Relaxed structures: amorphous Ge25As14Te33Se28

A learned potential made each cell by melting and quenching, and DFT then relaxed it at 0 K.

A cell of the glass, with its volume free (14 As, 25 Ge, 28 Se and 33 Te atoms), relaxed in r2SCAN+rVV10:
100
Lattice="14.8897 0 0 0 14.8897 0 0 0 14.8897" pbc="T T T"
Se 13.272 8.389 0.149
Se 6.59 2.917 0.241
Se 7.473 8.223 0.364
Ge 4.779 13.326 0.41
As 7.506 10.682 0.621
Se 14.175 14.788 0.733
As 10.246 0.826 0.776
Te 7.222 14.015 0.845
Se 11.408 12.081 0.962
Ge 5.07 4.463 1.21
Se 2.949 3.348 1.315
As 12.745 6.405 1.342
Te 1.436 11.159 1.336
As 0.146 5.405 1.511
Ge 14.832 9.092 1.817
As 12.364 0.765 2.08
Se 3.389 14.348 2.125
Ge 6.743 1.403 2.235
Se 1.358 7.253 2.421
Te 9.315 1.849 3.03
As 11.937 13.361 2.97
Te 5.839 6.035 3.097
As 9.513 13.436 3.535
Te 9.568 10.719 3.571
Te 10.12 7.141 3.837
As 12.753 7.123 3.804
Te 13.274 9.722 3.753
Se 5.775 11.845 3.93
Ge 3.619 12.833 3.922
As 1.752 11.224 3.961
Te 12.755 3.876 4.149
Se 0.759 1.159 4.408
Te 4.799 2.101 4.433
Se 1.884 4.683 4.859
Se 2.934 9.338 4.92
Ge 6.051 4.293 5.01
Ge 0.023 3.267 5.331
Se 6.655 8.451 5.329
Ge 5.069 10.181 5.483
Te 8.533 4.031 5.738
Ge 8.504 9.939 5.806
Ge 9.904 13.869 5.906
Te 14.396 12.512 6.013
Se 3.493 13.865 6.054
Ge 1.207 14.481 6.137
As 3.189 3.267 6.318
Se 11.201 0.912 6.442
Te 10.25 8.023 6.504
Te 0.639 7.158 6.715
Te 7.385 14.186 6.692
Se 4.784 4.966 6.914
Te 11.569 5 6.919
Te 10.926 11.826 7.333
Ge 7.427 11.58 7.432
Se 14.869 3.211 7.722
Se 5.189 10.93 7.786
Ge 13.993 5.421 7.898
Te 14.536 9.306 8.183
Ge 13.804 13.776 8.23
Ge 8.201 4.497 8.266
Se 0.94 0.171 8.424
As 11.581 14.822 8.621
As 7.051 6.637 8.695
Ge 8.536 0.552 8.934
Se 7.082 2.657 9.321
As 10.343 5.16 9.313
As 9.314 7.442 9.336
Te 9.101 11.654 9.431
Te 4.416 0.506 9.873
Te 12.023 2.193 9.918
Se 13.45 12.162 9.98
Te 13.636 5.95 10.451
Te 3.484 5.62 10.602
Te 0.356 8.208 10.585
Te 2.443 11.613 10.571
Ge 6.858 14.704 10.639
Ge 5.991 6.386 10.904
Ge 8.833 2.84 11.443
Se 6.288 12.514 11.531
Ge 0.298 12.746 11.457
Ge 4.09 13.399 11.485
Se 5.94 8.701 11.592
Te 0.543 0.416 11.919
Te 3.438 3.287 12.011
Te 9.518 6.831 12.039
Ge 12.926 1.148 12.108
Se 7.849 0.899 12.529
Te 7.377 5.077 12.774
Se 11.472 14.309 12.855
Ge 7.895 8.703 12.967
Te 9.049 10.971 13.284
Te 14.312 11.284 13.403
Se 3.484 14.389 13.58
Te 12.939 3.289 13.657
Se 0.61 5.679 14.011
Ge 2.713 4.586 14.17
Te 10.296 3.121 14.327
Ge 12.917 13.208 14.424
Se 4.483 6.155 14.508
Te 4.942 10.766 14.886

A cell of the glass, with its volume free (14 As, 25 Ge, 28 Se and 33 Te atoms), relaxed in r2SCAN+rVV10:
100
Lattice="14.6585 0 0 0 14.6585 0 0 0 14.6585" pbc="T T T"
Ge 5.722 4.62 0.198
Ge 6.91 8.045 0.214
Te 5.75 10.366 0.238
Te 2.2 8.219 0.541
Se 9.245 8.072 0.585
Te 3.961 2.796 0.819
Se 7.915 3.939 0.939
Te 1.798 4.528 1.271
As 0.412 9.958 1.597
As 5.622 6.572 1.73
As 2.448 11.606 1.652
As 10.693 11.069 1.857
As 3.914 9.597 2.029
Te 12.639 12.841 2.22
Te 4.603 13.954 2.241
Te 11.461 5.186 2.32
Te 8.624 12.641 2.403
Te 13.881 6.506 2.516
Ge 9.405 6.834 2.644
As 7.433 5.306 2.891
Te 6.79 0.87 2.99
Te 13.526 1.774 3.257
Ge 0.89 3.428 3.469
Se 9.912 1.554 4.009
As 2.49 1.811 4.378
As 9.375 8.62 4.412
Ge 9.768 13.82 4.433
As 2.587 6.612 4.452
Te 1.701 9.157 4.567
Te 1.696 12.558 4.607
Ge 4.266 13.019 4.642
As 14.183 4.996 4.808
Se 11.719 8.402 4.768
Te 5.734 10.869 4.883
Te 12.139 12.9 4.915
Ge 5.752 1.704 5.227
Se 4.084 3.405 5.173
Se 4.675 7.153 5.554
Se 13.548 2.07 5.836
Ge 3.899 9.378 5.949
Se 10.765 4.329 6.047
Se 8.116 13.464 6.092
Ge 9.436 2.364 6.192
Se 1.215 5.833 6.281
Ge 1.129 1.351 6.412
Se 4.659 14.578 6.412
Te 8.247 7.492 6.534
Se 7.189 3.012 6.59
Ge 11.798 9.002 7.071
Te 0.897 13.482 7.115
Te 13.962 10.235 7.572
Ge 9.985 5.893 7.659
Se 9.928 10.362 7.716
Se 10.353 1.263 8.072
Ge 9.261 13.787 8.139
Se 12.053 6.933 8.222
Se 3.713 10.078 8.221
As 11.261 12.292 8.226
Se 1.871 2.613 8.309
Te 4.561 6.061 8.767
Te 13.903 0.38 9.445
Se 1.024 7.678 9.582
Te 8.801 4.799 9.692
Ge 3.474 8.227 9.717
Te 7.157 13.474 9.668
Te 5.404 2.479 9.791
Se 3.382 13.81 9.928
Ge 1.716 0.891 10.009
Ge 13.818 9.519 10.157
Se 13.838 4.284 10.603
Se 0.683 11.445 10.728
Se 11.382 12.177 10.671
Ge 4.455 4.666 10.951
Te 8.365 10.187 11.116
Ge 13.585 13.04 11.06
Se 11.405 1.893 11.191
Ge 0.676 6.029 11.321
Te 10.617 8.621 11.283
Ge 4.445 0.722 11.431
Ge 9.338 6.401 11.754
Te 4.275 9.276 11.933
As 8.36 14.083 11.973
Te 6.763 7.338 12.187
Te 2.248 1.676 12.436
Se 2.69 5.416 12.406
Ge 9.416 2.673 12.482
As 6.367 4.723 12.497
Ge 12.951 4.7 12.784
Ge 1.456 9.887 12.961
Ge 12.209 1.069 13.243
Se 14.007 6.816 13.155
As 8.32 11.839 13.239
Te 6.126 0.003 13.296
Se 10.597 4.941 13.324
Se 13.747 13.864 13.265
Te 2.631 12.168 13.824
Te 10.797 11.463 13.916
Se 13.936 10.383 14.287
Te 13.809 2.819 14.375
Te 10.007 0.983 14.585

A cell of the glass, with its volume free (14 As, 25 Ge, 28 Se and 33 Te atoms), relaxed in r2SCAN+rVV10:
100
Lattice="14.675 0 0 0 14.675 0 0 0 14.675" pbc="T T T"
As 10.946 3.101 0.637
Se 0.38 7.439 0.584
Te 2.097 11.579 0.705
As 7.407 4.898 0.794
Te 5.058 6.057 0.834
Se 12.437 10.077 0.836
Se 9.848 13.657 0.974
Ge 6.307 8.296 1.099
Se 1.581 3.94 1.153
Te 0.43 13.812 1.173
Te 12.568 1.201 1.598
As 9.237 11.45 1.559
As 4.588 2.297 1.998
As 14.473 9.353 1.977
Ge 0.631 5.827 2.294
Te 8.551 7.915 2.371
Te 4.62 9.796 2.35
Te 7.205 3.02 2.58
Te 4.68 14.572 2.944
Se 13.223 5.066 3.265
Te 7.307 11.897 3.336
Te 10.061 4.232 3.37
Ge 13.689 2.677 3.471
Te 14.065 12.552 3.475
Se 2.186 6.734 3.841
As 3.527 3.405 3.969
Te 13.075 8.295 3.959
Te 1.458 1.636 4.108
Te 1.939 11.66 4.224
As 4.943 8.503 4.647
Ge 7.397 7.923 4.715
Se 10.929 12.763 4.7
Se 8.197 0.916 4.914
Ge 8.655 13.24 5.13
Ge 5.846 0.642 5.151
Ge 0.699 7.976 5.394
Se 7.239 5.748 5.702
Te 12.669 1.903 5.772
Ge 9.531 4.999 5.751
As 4.89 10.709 5.785
Se 4.737 2.647 5.872
Te 8.922 9.433 6.198
Te 0.07 5.309 6.296
Ge 12.612 13.513 6.362
Se 11.001 6.748 6.586
Ge 0.511 2.129 6.662
Ge 1.487 11.705 6.755
Se 13.899 10.927 6.993
Se 5.547 13.909 7.058
Se 9.482 3.111 7.217
Te 4.173 6.403 7.203
Ge 6.927 10.648 7.234
As 7.734 12.968 7.44
Te 1.566 14.256 7.558
Ge 12.579 5.533 7.884
Te 3.389 10.358 7.937
Ge 1.834 5.849 8.182
Te 11.127 12.556 8.67
Ge 11.11 3.753 8.802
Se 6.124 3.571 9.255
Se 2.05 3.749 9.285
Ge 5.597 5.844 9.387
As 13.409 11.384 9.377
Te 12.738 1.855 9.476
Te 0.802 7.856 9.458
Te 7.73 7.36 9.64
Te 6.312 9.778 9.625
Te 11.426 8.693 9.687
Se 8.963 0.676 9.926
Te 0.353 13.469 9.931
As 13.154 6.722 10.018
Ge 11.24 14.583 10.561
Te 9.83 5.07 10.665
Se 5.714 14.086 10.812
Ge 7.929 3.139 10.878
Se 4.331 6.431 11.344
Ge 2.74 4.686 11.359
As 2.071 1.187 11.692
Ge 7.816 14.498 11.886
Se 3.674 10.921 11.952
Te 9.023 12.111 12.105
Se 0.788 5.598 12.353
Te 11.074 8.791 12.417
Se 13.053 12.43 12.386
Se 0.51 9.408 12.52
Se 3.487 2.852 12.64
Ge 4.632 13.001 12.62
As 1.506 11.628 12.792
Te 14.531 1.422 13.159
Ge 13.072 10.228 13.223
Se 10.123 2.022 13.282
Ge 11.017 13.753 13.32
Te 6.641 3.469 13.364
Se 2.864 14.386 13.472
Se 6.861 9.125 13.61
Ge 0.127 3.907 13.906
As 7.981 1.217 14.088
Te 12.394 4.866 14.053
Ge 7.663 11.294 14.266
Se 5.935 12.936 14.616

A cell of the glass, with its volume free (14 As, 25 Ge, 28 Se and 33 Te atoms), relaxed in r2SCAN+rVV10:
100
Lattice="14.7359 0 0 0 14.7359 0 0 0 14.7359" pbc="T T T"
Ge 8.913 13.823 0.155
Ge 0.99 13.624 0.395
Te 14.194 5.505 0.55
Ge 10.751 2.886 0.684
Te 5.522 4.324 0.658
Ge 2.979 4.69 0.783
Ge 12.281 14.303 0.771
Te 13.373 9.551 1.326
Se 5.308 0.341 1.719
Te 2.12 6.957 1.75
Te 10.68 12.602 2.028
Ge 7.958 8.447 2.138
As 10.761 6.592 2.191
Te 13.228 1.439 2.301
Ge 4.658 2.538 2.37
Se 2.349 3.098 2.446
As 13.175 7.143 2.361
Se 6.704 10.427 2.54
Se 3.032 10.927 2.781
As 4.7 9.119 2.883
Te 1.135 13.517 2.94
Se 10.148 8.778 2.974
Te 9.078 1.467 3.145
Te 6.944 6.391 3.377
Ge 6.674 0.63 3.659
As 10.096 14.027 4.168
Ge 12.288 0.405 4.572
Se 5.56 2.547 4.567
Ge 14.369 6.267 5.01
Te 0.82 8.677 4.997
Ge 3.466 11.512 5.082
Se 6.662 13.483 5.103
Te 10.678 5.425 5.188
Se 3.359 5.695 5.294
As 4.294 13.785 5.259
Te 12.894 11.49 5.366
As 14.13 13.786 5.483
Ge 8.348 6.604 5.558
Te 4.925 9.223 5.562
Te 12.221 7.621 5.877
Se 11.59 2.124 5.996
Te 1.269 2.063 6.183
As 2.797 7.781 6.418
As 8.674 3.32 6.739
Se 8.69 8.652 6.737
Se 7.013 5.099 6.854
Ge 2.34 4.305 6.959
Te 1.84 11.748 7.076
Te 10.781 11.824 7.142
Ge 3.52 13.804 7.672
Te 0.081 5.479 7.766
Ge 13.193 2.252 7.949
Te 7.335 1.426 7.964
Te 13.809 14.32 8.096
Se 3.876 3.358 8.477
As 2.297 1.484 8.663
Te 13.049 8.865 8.803
Ge 8.759 7.649 8.949
Ge 9.367 3.953 9.032
Se 5.338 12.779 8.973
Se 10.509 6.049 9.215
Ge 9.52 0.183 9.287
As 0.564 7.567 9.394
Ge 11.749 12.96 9.369
As 6.464 6.938 9.542
Te 8.507 11.485 9.502
Se 5.817 9.246 9.926
Te 11.138 2.296 10.015
Te 7.119 3.585 10.356
Te 0.426 2.709 10.559
Te 13.329 11.007 10.591
Te 9.751 9.319 10.671
Se 3.436 6.407 10.857
Te 1.842 9.994 10.943
Se 0.743 13.618 11.137
Ge 4.595 13.276 11.165
Se 8.174 0.291 11.391
Se 14.394 6.633 11.42
Ge 4.047 8.672 11.372
Te 4.18 1.107 11.49
Ge 8.137 12.723 11.788
Te 7.249 5.982 11.873
Ge 1.584 0.925 12.005
Ge 2.49 12.288 11.962
Ge 1.758 6.395 12.553
As 10.154 5.351 12.78
Se 6.027 12.234 12.752
Se 1.956 4.175 13.42
Se 9.656 11.952 13.418
Te 12.485 4.018 13.575
Te 12.204 9.039 13.617
Se 10.8 0.717 14.01
Se 8.811 3.894 14.027
Te 4.584 8.669 13.965
As 2.001 8.293 14.216
Se 1.137 1.149 14.344
Se 2.716 12.211 14.333
Se 13.621 12.814 14.252
As 10.413 7.295 14.463
Se 8.152 8.092 14.511

A cell of the glass, with its volume free (14 As, 25 Ge, 28 Se and 33 Te atoms), relaxed in r2SCAN+rVV10:
100
Lattice="14.6464 0 0 0 14.6464 0 0 0 14.6464" pbc="T T T"
Se 13.632 13.546 0.432
Se 14.521 9.817 0.566
Ge 11.688 12.016 0.643
Se 5.299 9.686 0.732
Te 13.126 3.134 0.933
Ge 0.667 12.011 1.12
Se 6.31 13.048 1.288
Se 2.755 0.811 1.36
Se 8.885 10.214 1.403
Se 0.405 6.329 1.509
Ge 7.568 2.191 1.582
Ge 8.22 14.431 1.581
Te 11.183 7.08 2.028
Se 9.417 3.43 2.272
As 6.973 8.963 2.273
Ge 11.173 1.54 2.359
Ge 13.021 5.27 2.359
Ge 4.628 14.396 2.4
Te 3.89 6.191 2.458
Ge 0.017 8.478 2.523
Te 5.666 1.93 3.517
Se 1.578 3.356 3.473
Te 0.984 12.826 3.619
Te 12.141 10.906 3.691
Te 3.729 12.333 3.745
As 12.589 8.34 3.867
Se 1.942 8.975 3.861
Te 9.252 14.087 3.936
Se 7.406 5.503 4.087
As 1.866 5.798 4.066
Te 6.553 10.697 4.211
Ge 5.327 6.504 4.613
Te 12.776 1.119 4.737
Se 13.074 5.126 4.739
Ge 14.317 3.079 4.999
As 0.698 10.341 5.504
Te 6.768 14.516 5.592
Ge 2.918 2.78 5.684
Te 9.295 8.999 5.669
Te 5.282 8.816 5.851
Te 9.822 3.099 6.05
Ge 11.453 10.459 6.226
Ge 8.458 5.265 6.253
Te 3.532 5.445 6.265
Se 10.808 12.744 6.749
Ge 7.303 2.375 6.786
Se 0.887 3.165 7.042
Te 2.619 11.363 7.01
Te 4.136 0.685 7.187
Te 0.238 8.153 7.252
As 9.551 7.13 7.464
Te 7.063 12.419 7.646
Te 6.512 5.038 8.018
Se 13.735 0.178 8.302
Ge 12.418 9.178 8.271
Ge 12.193 13.063 8.632
As 7.389 7.509 8.717
Ge 2.009 9.476 8.675
Te 8.103 1.213 9.109
Se 3.532 7.714 9.258
Te 9.566 10.064 9.32
Se 13.467 11.181 9.277
Te 5.239 13.737 9.284
Te 10.568 2.61 9.53
As 0.814 13.635 9.531
Te 12.009 6.475 10.016
Te 2.13 1.141 10.363
As 0.655 5.101 10.488
Se 10.755 13.801 10.451
As 4.972 2.933 10.759
Se 1.861 10.489 10.835
As 7.437 3.036 10.913
Se 8.156 6.713 10.893
Ge 10.118 8.028 10.916
Se 4.788 5.28 11.306
Ge 10.134 11.696 11.259
Ge 3.468 8.819 11.371
Te 13.638 3.313 11.53
Te 14.312 7.323 11.451
Se 14.494 13.336 11.745
Se 5.506 9.956 11.839
Ge 2.545 5.14 12.139
As 10.612 2.204 12.192
Te 8.224 1.044 12.54
As 0.832 0.702 12.639
Te 12.056 10.616 12.729
Se 8.223 11.896 12.667
Se 4.943 0.083 13.095
Ge 4.706 2.462 13.136
Se 10.182 4.373 13.083
As 10.572 8.544 13.266
Ge 12.529 4.953 13.43
Te 2.521 7.454 13.392
As 6.305 8.466 13.533
Se 2.49 3.298 13.694
Ge 8.463 9.764 13.73
Ge 2.732 14.29 13.912
Se 2.612 11.948 14.392
Te 6.41 3.853 14.567
Te 10.287 14.298 14.632

A cell of the glass, with its volume free (14 As, 25 Ge, 28 Se and 33 Te atoms), relaxed in r2SCAN+rVV10:
100
Lattice="14.8415 0 0 0 14.8415 0 0 0 14.8415" pbc="T T T"
Se 1.048 1.422 0.225
Se 6.209 10.737 0.418
As 6.757 13.926 0.363
Ge 14.019 9.582 0.48
As 8.312 11.965 0.641
Ge 2.005 7.566 0.889
Te 11.753 1.907 1.032
As 3.009 13.222 1.042
Ge 11.093 6.01 1.741
As 5.311 12.531 1.805
Se 7.537 0.734 1.922
Te 5.293 5.369 1.886
Se 1.775 5.482 2.06
Ge 7.414 6.863 2.055
Se 2.12 9.496 2.305
Ge 0.614 2.206 2.551
Te 10.829 8.51 2.606
Te 8.969 4.825 2.696
Te 13.103 4.621 2.781
As 14.701 9.897 2.922
Te 3.293 1.659 3.124
Se 14.799 0.028 3.672
Se 6.953 8.562 3.677
Se 11.539 13.571 3.914
As 6.639 14.649 3.972
Te 7.661 12.189 4.11
Ge 1.544 6.327 4.283
Ge 4.87 5.403 4.426
Te 11.291 3.637 4.692
Te 14.438 7.978 4.72
Te 3.022 12.458 4.651
Ge 2.004 14.817 4.831
Ge 3.404 3.501 5.008
Se 3.575 7.308 5.059
Te 10.626 7.675 5.228
Ge 9.546 13.569 5.234
Se 8.325 0.787 5.425
Se 1.179 4.267 5.475
Ge 7.998 7.57 5.564
Te 6.914 5.168 6.003
Ge 12.471 13.931 6.096
Te 12.833 1.772 6.23
Te 5.01 12.866 6.59
Te 4.424 2.193 6.938
As 2.14 0.839 7.184
Te 14.651 13.26 7.163
Se 10.58 13.091 7.319
Te 7.438 8.947 7.695
Te 10.321 2.197 7.787
Te 3.304 10.13 7.891
As 12.854 4.682 8.086
Te 10.892 6.373 8.305
Ge 4.987 7.83 8.264
Te 13.964 9.747 8.26
Te 1.631 6.405 8.43
As 3.194 13.732 8.389
Te 7.545 2.366 9.092
Ge 1.404 8.871 9.211
Te 6.786 12.021 9.364
Ge 12.278 8.205 9.548
Se 4.953 5.027 9.587
Se 4.598 0.381 9.718
As 11.589 3.35 9.764
Ge 14.421 5.548 9.775
Te 13.625 1.539 9.935
Te 10.457 9.895 10.263
Ge 4.381 10.995 10.33
Se 10.12 14.533 10.752
Ge 6.826 4.193 10.877
Ge 7.935 0.574 10.994
Se 2.203 2.403 10.975
Te 5.454 8.489 10.964
Te 12.449 11.647 10.993
Ge 0.127 3.541 11.105
As 6.012 13.812 11.11
Se 13.388 7.041 11.3
Ge 3.699 4.209 11.424
Te 8.782 5.72 11.409
Se 1.512 9.432 11.562
Ge 3.22 7.897 12.244
Se 2.159 5.745 12.35
Te 13.406 14.827 12.354
As 10.654 1.193 12.603
Se 5.504 3.357 12.715
Se 8.207 1.745 13.041
Se 13.693 3.983 13.051
Se 8.983 12.116 13.137
Ge 11.323 11.676 13.337
Te 3.165 13.508 13.29
Ge 8.691 5.191 14.091
Ge 13.792 1.898 14.191
Se 11.137 5.769 14.249
Te 11.635 9.288 14.268
Se 0.148 11.556 14.371
Se 0.034 7.538 14.457
Te 7.8 7.738 14.533
Se 4.031 7.929 14.503
As 2.569 11.273 14.47
As 10.413 14.759 14.732
Se 12.377 13.344 14.756
